Relaxed structures from a DFT study of P on Ir's site at the 1/2⟨110⟩ edge dislocation in Ir (Fm-3m)

They can include metastable forms and reference structures, such as a clean host or a free molecule. Learned potentials proposed many of the starting structures, and made any amorphous part.

The host after the guest has left (Ir744), relaxed in PBEsol with the first 504 atoms held:
744
Lattice="42.242 0 0 0.0701 26.5451 2.3458 0 0 9.383" pbc="T T T"
Ir 19.674 1.133 0.743
Ir 2.668 1.22 0.73
Ir 16.853 1.278 0.72
Ir 5.489 1.352 0.706
Ir 8.315 1.439 0.677
Ir 11.181 1.449 0.669
Ir 14.026 1.4 0.69
Ir 28.224 7.383 0.734
Ir 30.926 7.353 0.733
Ir 33.63 7.372 0.733
Ir 36.332 7.435 0.734
Ir 25.526 7.457 0.736
Ir 39.026 7.532 0.736
Ir 22.84 7.565 0.741
Ir 41.702 7.654 0.747
Ir 42.103 1.085 0.75
Ir 20.177 7.7 0.76
Ir 2.107 7.796 0.775
Ir 17.555 7.863 0.803
Ir 4.707 7.96 0.83
Ir 7.276 8.044 0.896
Ir 9.841 8.022 0.949
Ir 12.414 8.031 0.931
Ir 14.977 8.009 0.867
Ir 6.8 3.602 1.431
Ir 9.733 3.622 1.377
Ir 12.665 3.618 1.392
Ir 23.969 3.109 1.533
Ir 37.836 3.08 1.538
Ir 21.181 3.238 1.515
Ir 40.616 3.198 1.523
Ir 1.162 3.329 1.503
Ir 18.383 3.382 1.49
Ir 3.962 3.468 1.474
Ir 15.565 3.534 1.456
Ir 26.924 9.634 1.507
Ir 29.598 9.582 1.502
Ir 32.273 9.576 1.502
Ir 34.949 9.616 1.505
Ir 24.257 9.728 1.515
Ir 37.622 9.698 1.511
Ir 40.283 9.813 1.522
Ir 0.686 9.95 1.541
Ir 21.604 9.854 1.529
Ir 18.97 10.005 1.554
Ir 3.313 10.1 1.57
Ir 5.931 10.223 1.606
Ir 13.737 10.248 1.623
Ir 16.351 10.158 1.589
Ir 8.541 10.271 1.633
Ir 11.137 10.272 1.638
Ir 0.492 16.664 1.564
Ir 19.172 16.71 1.567
Ir 3.149 16.787 1.577
Ir 16.514 16.827 1.579
Ir 5.818 16.881 1.584
Ir 8.494 16.936 1.588
Ir 11.169 16.945 1.59
Ir 13.844 16.908 1.586
Ir 8.284 5.759 2.011
Ir 11.192 5.761 1.983
Ir 14.15 5.728 2.069
Ir 17.116 5.632 2.23
Ir 5.264 5.703 2.182
Ir 25.435 5.249 2.306
Ir 28.178 5.171 2.312
Ir 33.652 5.159 2.313
Ir 36.393 5.227 2.308
Ir 39.138 5.327 2.3
Ir 22.684 5.359 2.296
Ir 41.892 5.447 2.288
Ir 19.923 5.49 2.277
Ir 2.424 5.579 2.26
Ir 22.99 12.017 2.301
Ir 38.904 11.98 2.296
Ir 41.544 12.115 2.315
Ir 20.355 12.164 2.323
Ir 1.937 12.261 2.339
Ir 21.048 25.434 2.341
Ir 40.864 25.39 2.347
Ir 1.424 25.523 2.329
Ir 4.221 25.648 2.309
Ir 18.241 25.573 2.321
Ir 7.017 25.749 2.291
Ir 15.44 25.696 2.301
Ir 9.823 25.798 2.282
Ir 12.638 25.779 2.285
Ir 17.726 12.317 2.352
Ir 4.569 12.395 2.368
Ir 15.094 12.433 2.383
Ir 7.204 12.476 2.398
Ir 9.835 12.503 2.415
Ir 12.462 12.49 2.409
Ir 1.739 18.95 2.353
Ir 17.926 18.993 2.353
Ir 4.428 19.056 2.357
Ir 7.128 19.131 2.358
Ir 15.235 19.091 2.356
Ir 9.832 19.166 2.358
Ir 12.534 19.152 2.358
Ir 6.901 1.404 3.036
Ir 12.611 1.437 3.022
Ir 9.741 1.451 3.015
Ir 40.702 1.019 3.105
Ir 21.08 1.062 3.099
Ir 1.263 1.153 3.086
Ir 18.266 1.205 3.077
Ir 4.078 1.289 3.065
Ir 15.44 1.345 3.052
Ir 26.874 7.415 3.08
Ir 29.575 7.362 3.079
Ir 32.278 7.357 3.079
Ir 34.981 7.399 3.079
Ir 24.181 7.507 3.083
Ir 37.68 7.48 3.08
Ir 21.505 7.63 3.094
Ir 40.367 7.59 3.086
Ir 0.788 7.722 3.104
Ir 18.86 7.777 3.123
Ir 3.413 7.877 3.145
Ir 21.742 14.33 3.109
Ir 40.161 14.284 3.102
Ir 0.554 14.429 3.126
Ir 19.109 14.479 3.132
Ir 3.196 14.561 3.144
Ir 16.465 14.604 3.149
Ir 0.226 21.094 3.146
Ir 19.435 21.139 3.143
Ir 2.979 21.211 3.135
Ir 5.723 21.307 3.128
Ir 13.938 21.339 3.125
Ir 16.682 21.254 3.132
Ir 8.463 21.368 3.123
Ir 11.2 21.38 3.123
Ir 16.264 7.949 3.179
Ir 5.994 8.019 3.209
Ir 13.695 8.034 3.247
Ir 5.849 14.661 3.157
Ir 8.505 14.715 3.168
Ir 11.159 14.723 3.171
Ir 13.813 14.687 3.163
Ir 8.557 8.041 3.273
Ir 11.129 8.018 3.297
Ir 8.262 3.624 3.741
Ir 11.193 3.619 3.722
Ir 19.783 3.308 3.849
Ir 2.56 3.398 3.836
Ir 5.374 3.54 3.803
Ir 16.979 3.456 3.82
Ir 14.134 3.597 3.773
Ir 28.261 9.602 3.85
Ir 30.936 9.573 3.847
Ir 33.611 9.59 3.849
Ir 39.225 3.137 3.877
Ir 22.576 3.172 3.871
Ir 42.009 3.262 3.859
Ir 25.59 9.676 3.856
Ir 36.286 9.652 3.853
Ir 22.928 9.787 3.867
Ir 38.954 9.752 3.861
Ir 20.285 9.927 3.886
Ir 41.608 9.879 3.876
Ir 2.001 10.024 3.9
Ir 17.659 10.085 3.916
Ir 4.623 10.17 3.934
Ir 20.495 16.641 3.904
Ir 41.413 16.594 3.9
Ir 1.818 16.728 3.917
Ir 4.482 16.838 3.927
Ir 17.845 16.773 3.92
Ir 7.156 16.914 3.933
Ir 9.832 16.946 3.935
Ir 12.507 16.933 3.934
Ir 15.18 16.873 3.929
Ir 1.507 23.342 3.911
Ir 18.154 23.39 3.906
Ir 4.286 23.459 3.897
Ir 7.058 23.548 3.886
Ir 15.374 23.501 3.892
Ir 9.83 23.593 3.882
Ir 12.601 23.575 3.884
Ir 15.043 10.213 3.953
Ir 7.238 10.257 3.968
Ir 9.84 10.274 3.984
Ir 12.435 10.265 3.979
Ir 9.744 5.763 4.33
Ir 6.777 5.737 4.43
Ir 12.648 5.752 4.35
Ir 15.676 5.691 4.517
Ir 24.061 5.301 4.647
Ir 37.765 5.274 4.65
Ir 21.305 5.423 4.634
Ir 40.514 5.385 4.641
Ir 1.031 5.513 4.623
Ir 3.833 5.646 4.58
Ir 18.526 5.561 4.604
Ir 37.58 11.921 4.634
Ir 24.311 11.953 4.638
Ir 5.619 25.703 4.646
Ir 14.04 25.745 4.637
Ir 8.418 25.781 4.63
Ir 11.232 25.798 4.628
Ir 29.547 5.148 4.66
Ir 32.284 5.142 4.66
Ir 26.807 5.205 4.655
Ir 35.022 5.188 4.657
Ir 40.225 12.045 4.651
Ir 21.671 12.089 4.657
Ir 0.62 12.187 4.672
Ir 19.04 12.241 4.683
Ir 3.253 12.332 4.699
Ir 5.886 12.443 4.729
Ir 16.41 12.382 4.713
Ir 13.778 12.468 4.744
Ir 0.401 18.888 4.692
Ir 19.265 18.933 4.693
Ir 3.081 19.006 4.701
Ir 16.582 19.046 4.701
Ir 5.777 19.098 4.703
Ir 13.885 19.127 4.703
Ir 8.48 19.154 4.704
Ir 11.183 19.165 4.704
Ir 19.644 25.504 4.677
Ir 42.266 25.457 4.684
Ir 2.823 25.587 4.665
Ir 16.84 25.638 4.656
Ir 8.52 12.495 4.755
Ir 11.148 12.501 4.761
Ir 19.675 1.132 5.434
Ir 42.103 1.085 5.442
Ir 2.668 1.22 5.422
Ir 16.853 1.279 5.411
Ir 5.489 1.353 5.398
Ir 8.315 1.439 5.369
Ir 11.181 1.449 5.36
Ir 14.027 1.4 5.381
Ir 28.224 7.383 5.425
Ir 30.926 7.353 5.424
Ir 33.63 7.372 5.425
Ir 36.332 7.435 5.425
Ir 25.526 7.457 5.427
Ir 39.026 7.532 5.428
Ir 22.84 7.565 5.433
Ir 41.702 7.653 5.439
Ir 20.177 7.7 5.451
Ir 2.107 7.796 5.467
Ir 17.555 7.863 5.494
Ir 4.706 7.96 5.521
Ir 20.427 14.406 5.467
Ir 41.478 14.357 5.46
Ir 1.874 14.498 5.481
Ir 17.789 14.546 5.487
Ir 4.521 14.617 5.497
Ir 7.177 14.694 5.509
Ir 9.832 14.725 5.517
Ir 12.485 14.711 5.514
Ir 15.139 14.652 5.502
Ir 1.604 21.155 5.486
Ir 18.057 21.2 5.483
Ir 4.352 21.263 5.477
Ir 7.094 21.343 5.471
Ir 15.309 21.3 5.474
Ir 9.832 21.38 5.468
Ir 12.568 21.366 5.469
Ir 7.276 8.044 5.588
Ir 9.841 8.022 5.641
Ir 12.414 8.031 5.622
Ir 14.977 8.009 5.559
Ir 15.564 3.534 6.148
Ir 6.8 3.602 6.122
Ir 9.733 3.622 6.068
Ir 12.665 3.618 6.084
Ir 23.969 3.109 6.225
Ir 37.836 3.08 6.229
Ir 21.181 3.238 6.207
Ir 40.616 3.198 6.214
Ir 1.162 3.329 6.194
Ir 18.384 3.381 6.181
Ir 3.962 3.468 6.166
Ir 26.924 9.634 6.198
Ir 29.598 9.582 6.194
Ir 32.273 9.576 6.193
Ir 34.949 9.616 6.197
Ir 24.257 9.728 6.206
Ir 37.622 9.698 6.203
Ir 40.283 9.813 6.213
Ir 0.686 9.95 6.232
Ir 21.604 9.854 6.221
Ir 18.97 10.005 6.245
Ir 2.897 23.403 6.249
Ir 16.763 23.449 6.244
Ir 5.673 23.508 6.236
Ir 13.988 23.544 6.232
Ir 8.444 23.577 6.229
Ir 11.215 23.592 6.228
Ir 3.313 10.1 6.262
Ir 5.931 10.223 6.298
Ir 13.737 10.248 6.314
Ir 16.351 10.158 6.28
Ir 8.541 10.271 6.324
Ir 11.137 10.272 6.33
Ir 0.492 16.664 6.256
Ir 19.172 16.71 6.259
Ir 3.149 16.787 6.269
Ir 16.514 16.827 6.271
Ir 5.818 16.881 6.276
Ir 8.494 16.936 6.28
Ir 11.169 16.945 6.281
Ir 13.844 16.908 6.277
Ir 0.115 23.28 6.266
Ir 19.548 23.326 6.261
Ir 8.284 5.759 6.702
Ir 11.192 5.761 6.675
Ir 14.15 5.728 6.76
Ir 17.116 5.632 6.922
Ir 5.264 5.703 6.873
Ir 25.435 5.249 6.998
Ir 28.178 5.17 7.004
Ir 33.652 5.159 7.005
Ir 36.393 5.227 7
Ir 39.138 5.327 6.992
Ir 22.684 5.359 6.987
Ir 41.892 5.447 6.98
Ir 19.923 5.49 6.968
Ir 2.424 5.579 6.952
Ir 22.99 12.017 6.993
Ir 38.904 11.98 6.988
Ir 41.544 12.115 7.006
Ir 20.355 12.164 7.015
Ir 1.936 12.261 7.031
Ir 17.726 12.317 7.043
Ir 1.739 18.95 7.044
Ir 17.926 18.993 7.044
Ir 4.428 19.056 7.048
Ir 7.128 19.131 7.049
Ir 15.235 19.091 7.048
Ir 9.832 19.166 7.05
Ir 12.534 19.152 7.049
Ir 21.048 25.434 7.033
Ir 40.864 25.39 7.039
Ir 1.424 25.523 7.02
Ir 4.221 25.648 7.001
Ir 18.241 25.573 7.013
Ir 7.017 25.749 6.983
Ir 15.441 25.696 6.992
Ir 9.823 25.798 6.973
Ir 12.638 25.779 6.977
Ir 4.569 12.395 7.059
Ir 15.094 12.433 7.075
Ir 7.204 12.476 7.089
Ir 9.835 12.503 7.106
Ir 12.462 12.49 7.101
Ir 15.44 1.345 7.743
Ir 6.901 1.405 7.728
Ir 12.611 1.437 7.714
Ir 9.741 1.451 7.706
Ir 40.702 1.019 7.797
Ir 21.08 1.062 7.791
Ir 1.264 1.153 7.778
Ir 18.266 1.205 7.769
Ir 4.078 1.289 7.756
Ir 26.874 7.415 7.772
Ir 29.575 7.362 7.77
Ir 32.278 7.357 7.77
Ir 34.981 7.399 7.771
Ir 24.181 7.507 7.775
Ir 37.68 7.48 7.772
Ir 21.505 7.63 7.786
Ir 40.367 7.59 7.777
Ir 0.788 7.722 7.796
Ir 18.86 7.777 7.815
Ir 3.413 7.877 7.837
Ir 21.742 14.33 7.801
Ir 40.161 14.284 7.794
Ir 0.554 14.429 7.817
Ir 19.109 14.479 7.824
Ir 3.196 14.561 7.835
Ir 16.465 14.604 7.841
Ir 5.849 14.661 7.849
Ir 0.226 21.094 7.838
Ir 19.435 21.139 7.835
Ir 2.979 21.211 7.827
Ir 5.723 21.307 7.819
Ir 13.938 21.339 7.817
Ir 16.682 21.254 7.824
Ir 8.463 21.368 7.815
Ir 11.2 21.38 7.814
Ir 16.264 7.949 7.87
Ir 5.994 8.019 7.9
Ir 13.695 8.034 7.938
Ir 8.505 14.715 7.86
Ir 11.159 14.723 7.863
Ir 13.813 14.687 7.855
Ir 8.558 8.041 7.964
Ir 11.129 8.018 7.988
Ir 8.262 3.625 8.433
Ir 11.194 3.619 8.413
Ir 19.783 3.308 8.541
Ir 2.56 3.398 8.527
Ir 5.374 3.54 8.494
Ir 16.979 3.456 8.511
Ir 14.134 3.597 8.465
Ir 28.261 9.602 8.542
Ir 30.935 9.573 8.539
Ir 33.611 9.59 8.54
Ir 25.59 9.676 8.547
Ir 36.286 9.652 8.545
Ir 39.225 3.137 8.568
Ir 22.576 3.172 8.562
Ir 42.009 3.262 8.551
Ir 22.928 9.787 8.558
Ir 38.954 9.752 8.553
Ir 20.285 9.927 8.577
Ir 41.608 9.879 8.567
Ir 2.001 10.024 8.591
Ir 17.659 10.085 8.608
Ir 4.623 10.17 8.625
Ir 15.043 10.213 8.644
Ir 20.495 16.641 8.596
Ir 41.413 16.594 8.592
Ir 1.818 16.728 8.609
Ir 4.482 16.838 8.619
Ir 17.845 16.773 8.612
Ir 7.156 16.914 8.624
Ir 9.832 16.946 8.627
Ir 12.507 16.933 8.625
Ir 15.18 16.873 8.62
Ir 1.507 23.342 8.603
Ir 18.154 23.39 8.598
Ir 4.286 23.459 8.588
Ir 7.058 23.548 8.577
Ir 15.374 23.501 8.583
Ir 9.83 23.593 8.574
Ir 12.601 23.575 8.575
Ir 7.238 10.257 8.659
Ir 9.84 10.274 8.675
Ir 12.435 10.265 8.671
Ir 9.744 5.764 9.022
Ir 12.648 5.752 9.041
Ir 6.776 5.737 9.122
Ir 15.676 5.691 9.209
Ir 26.807 5.205 9.347
Ir 35.022 5.188 9.348
Ir 24.061 5.301 9.339
Ir 37.765 5.274 9.342
Ir 21.305 5.423 9.326
Ir 40.515 5.385 9.332
Ir 1.031 5.513 9.315
Ir 3.833 5.646 9.271
Ir 18.526 5.561 9.295
Ir 37.58 11.921 9.326
Ir 24.311 11.953 9.33
Ir 40.225 12.045 9.342
Ir 21.671 12.089 9.349
Ir 16.84 25.638 9.348
Ir 5.619 25.703 9.337
Ir 14.04 25.745 9.329
Ir 8.418 25.781 9.322
Ir 11.232 25.798 9.319
Ir 29.547 5.148 9.351
Ir 32.284 5.142 9.352
Ir 0.62 12.187 9.363
Ir 19.04 12.241 9.374
Ir 3.253 12.332 9.39
Ir 5.886 12.443 9.421
Ir 16.41 12.382 9.404
Ir 8.52 12.495 9.446
Ir 13.777 12.468 9.436
Ir 0.401 18.888 9.384
Ir 19.265 18.933 9.385
Ir 3.081 19.006 9.393
Ir 16.582 19.046 9.392
Ir 5.777 19.098 9.395
Ir 13.885 19.127 9.395
Ir 8.48 19.154 9.395
Ir 11.183 19.165 9.395
Ir 19.644 25.504 9.369
Ir 42.266 25.457 9.375
Ir 2.823 25.587 9.356
Ir 11.148 12.501 9.452
Ir 20.427 14.406 10.159
Ir 41.478 14.357 10.152
Ir 1.874 14.498 10.172
Ir 17.789 14.546 10.179
Ir 4.521 14.617 10.188
Ir 7.177 14.694 10.201
Ir 9.832 14.725 10.209
Ir 12.485 14.711 10.206
Ir 15.139 14.652 10.194
Ir 1.604 21.155 10.178
Ir 18.057 21.2 10.175
Ir 4.352 21.263 10.168
Ir 7.094 21.343 10.162
Ir 15.309 21.3 10.166
Ir 9.832 21.38 10.16
Ir 12.568 21.366 10.161
Ir 2.897 23.403 10.941
Ir 16.763 23.449 10.936
Ir 5.673 23.508 10.928
Ir 13.988 23.544 10.924
Ir 8.444 23.577 10.92
Ir 11.215 23.592 10.92
Ir 0.115 23.28 10.957
Ir 19.548 23.326 10.952
Ir 30.898 0.636 0.763
Ir 28.104 0.725 0.763
Ir 33.693 0.711 0.765
Ir 25.277 0.876 0.765
Ir 36.516 0.85 0.769
Ir 22.474 1.003 0.758
Ir 39.313 0.966 0.763
Ir 29.53 2.906 1.533
Ir 32.282 2.9 1.534
Ir 26.761 2.993 1.531
Ir 35.049 2.975 1.533
Ir 29.674 16.209 1.502
Ir 32.231 16.2 1.5
Ir 27.061 16.287 1.511
Ir 34.844 16.265 1.507
Ir 24.445 16.425 1.536
Ir 37.461 16.39 1.532
Ir 40.088 16.527 1.55
Ir 21.82 16.572 1.554
Ir 30.957 18.952 2.177
Ir 30.915 5.123 2.313
Ir 28.283 11.81 2.284
Ir 30.942 11.786 2.275
Ir 33.602 11.797 2.283
Ir 25.632 11.898 2.292
Ir 36.256 11.872 2.289
Ir 28.459 18.419 2.263
Ir 33.453 18.406 2.259
Ir 25.883 18.583 2.292
Ir 36.03 18.553 2.288
Ir 23.26 18.725 2.33
Ir 38.65 18.686 2.327
Ir 41.303 18.82 2.344
Ir 20.605 18.865 2.345
Ir 29.552 24.966 2.333
Ir 32.371 24.957 2.334
Ir 23.832 25.313 2.348
Ir 26.642 25.179 2.355
Ir 35.281 25.157 2.358
Ir 38.087 25.28 2.352
Ir 29.502 0.668 3.106
Ir 32.295 0.661 3.107
Ir 26.686 0.804 3.111
Ir 35.109 0.785 3.114
Ir 23.878 0.939 3.109
Ir 37.913 0.908 3.113
Ir 29.631 13.995 3.054
Ir 32.265 13.988 3.053
Ir 34.895 14.046 3.068
Ir 27.002 14.067 3.072
Ir 24.373 14.192 3.094
Ir 37.526 14.158 3.089
Ir 22.157 21.009 3.147
Ir 39.748 20.968 3.149
Ir 27.631 20.739 3.199
Ir 34.27 20.723 3.208
Ir 37.024 20.846 3.171
Ir 24.881 20.878 3.167
Ir 28.365 16.243 3.844
Ir 30.953 16.185 3.841
Ir 33.54 16.23 3.841
Ir 30.953 20.868 3.797
Ir 28.15 2.943 3.878
Ir 30.906 2.89 3.882
Ir 33.662 2.931 3.879
Ir 36.445 3.032 3.881
Ir 25.363 3.056 3.877
Ir 36.151 16.328 3.867
Ir 25.755 16.357 3.871
Ir 23.134 16.498 3.891
Ir 38.773 16.458 3.886
Ir 29.226 22.806 3.936
Ir 32.687 22.797 3.94
Ir 26.464 23 3.945
Ir 35.449 22.976 3.949
Ir 23.69 23.136 3.93
Ir 38.221 23.101 3.934
Ir 40.989 23.219 3.923
Ir 20.919 23.263 3.919
Ir 29.612 11.783 4.625
Ir 32.272 11.777 4.624
Ir 34.925 11.84 4.633
Ir 26.961 11.859 4.635
Ir 29.71 18.406 4.569
Ir 32.205 18.402 4.568
Ir 27.158 18.5 4.62
Ir 34.757 18.476 4.616
Ir 37.347 18.616 4.66
Ir 24.565 18.652 4.664
Ir 21.934 18.797 4.684
Ir 39.976 18.754 4.682
Ir 30.962 24.886 4.678
Ir 28.076 25.088 4.696
Ir 33.848 25.073 4.699
Ir 25.234 25.248 4.697
Ir 36.687 25.22 4.701
Ir 39.482 25.338 4.694
Ir 22.433 25.377 4.689
Ir 22.474 1.003 5.45
Ir 28.322 14.032 5.411
Ir 30.948 13.979 5.394
Ir 33.575 14.018 5.408
Ir 25.687 14.125 5.43
Ir 36.211 14.097 5.426
Ir 38.842 14.221 5.442
Ir 23.059 14.26 5.448
Ir 30.898 0.636 5.455
Ir 28.104 0.725 5.454
Ir 33.693 0.711 5.456
Ir 25.277 0.876 5.456
Ir 36.516 0.85 5.46
Ir 39.313 0.966 5.455
Ir 26.279 20.816 5.535
Ir 35.624 20.792 5.541
Ir 23.52 20.943 5.496
Ir 38.384 20.906 5.499
Ir 41.121 21.029 5.492
Ir 20.784 21.073 5.49
Ir 29.095 20.693 5.642
Ir 32.802 20.69 5.653
Ir 29.53 2.906 6.224
Ir 32.282 2.9 6.225
Ir 26.761 2.993 6.222
Ir 35.049 2.975 6.225
Ir 29.674 16.209 6.194
Ir 32.231 16.2 6.192
Ir 27.061 16.287 6.202
Ir 34.844 16.265 6.199
Ir 24.445 16.425 6.228
Ir 37.461 16.39 6.223
Ir 40.088 16.527 6.241
Ir 21.82 16.572 6.246
Ir 30.945 22.622 6.303
Ir 27.847 22.917 6.302
Ir 34.07 22.901 6.306
Ir 36.84 23.039 6.284
Ir 25.074 23.069 6.28
Ir 22.31 23.198 6.269
Ir 39.6 23.158 6.273
Ir 30.957 18.949 6.869
Ir 30.915 5.123 7.005
Ir 28.283 11.81 6.975
Ir 30.942 11.786 6.966
Ir 33.602 11.797 6.974
Ir 25.632 11.898 6.983
Ir 36.257 11.872 6.98
Ir 28.458 18.42 6.955
Ir 33.453 18.406 6.951
Ir 25.883 18.583 6.984
Ir 36.03 18.553 6.98
Ir 23.26 18.725 7.022
Ir 38.651 18.686 7.019
Ir 41.303 18.82 7.036
Ir 20.605 18.865 7.037
Ir 29.552 24.966 7.024
Ir 32.371 24.957 7.026
Ir 26.642 25.179 7.046
Ir 35.281 25.158 7.05
Ir 23.832 25.313 7.039
Ir 38.087 25.279 7.044
Ir 29.631 13.995 7.746
Ir 32.265 13.988 7.744
Ir 29.502 0.668 7.798
Ir 32.295 0.661 7.799
Ir 26.686 0.804 7.803
Ir 35.109 0.784 7.806
Ir 23.878 0.939 7.8
Ir 37.913 0.908 7.805
Ir 34.895 14.046 7.76
Ir 27.002 14.067 7.763
Ir 24.373 14.192 7.785
Ir 37.526 14.158 7.78
Ir 22.157 21.009 7.838
Ir 39.748 20.968 7.841
Ir 27.631 20.739 7.891
Ir 34.27 20.723 7.9
Ir 37.024 20.846 7.863
Ir 24.881 20.878 7.859
Ir 28.365 16.243 8.535
Ir 30.953 16.185 8.533
Ir 33.54 16.229 8.533
Ir 30.953 20.867 8.488
Ir 28.149 2.943 8.569
Ir 30.906 2.89 8.574
Ir 33.662 2.931 8.571
Ir 36.445 3.032 8.572
Ir 25.363 3.055 8.569
Ir 36.151 16.328 8.558
Ir 25.755 16.357 8.563
Ir 23.134 16.498 8.582
Ir 38.773 16.458 8.578
Ir 29.226 22.806 8.627
Ir 32.687 22.797 8.631
Ir 26.464 23 8.637
Ir 35.45 22.976 8.64
Ir 23.69 23.136 8.622
Ir 38.221 23.101 8.625
Ir 40.988 23.219 8.614
Ir 20.919 23.263 8.61
Ir 29.612 11.783 9.316
Ir 32.272 11.777 9.315
Ir 34.925 11.84 9.325
Ir 26.961 11.859 9.327
Ir 29.71 18.406 9.261
Ir 32.205 18.402 9.26
Ir 27.158 18.5 9.312
Ir 34.757 18.476 9.307
Ir 37.347 18.616 9.352
Ir 24.565 18.652 9.356
Ir 21.934 18.797 9.376
Ir 39.976 18.754 9.373
Ir 30.962 24.886 9.369
Ir 28.076 25.088 9.388
Ir 33.848 25.073 9.39
Ir 25.234 25.248 9.389
Ir 36.687 25.22 9.392
Ir 39.482 25.338 9.385
Ir 22.433 25.377 9.381
Ir 28.322 14.032 10.102
Ir 30.948 13.979 10.085
Ir 33.575 14.018 10.099
Ir 25.687 14.125 10.122
Ir 36.211 14.097 10.117
Ir 38.842 14.221 10.133
Ir 23.059 14.26 10.139
Ir 26.279 20.816 10.227
Ir 35.624 20.792 10.233
Ir 23.52 20.943 10.188
Ir 38.384 20.906 10.191
Ir 41.12 21.029 10.184
Ir 20.784 21.073 10.181
Ir 29.094 20.693 10.332
Ir 32.803 20.69 10.343
Ir 30.945 22.621 10.994
Ir 27.847 22.917 10.993
Ir 34.07 22.901 10.997
Ir 36.84 23.039 10.975
Ir 25.074 23.069 10.972
Ir 22.31 23.198 10.961
Ir 39.6 23.158 10.964
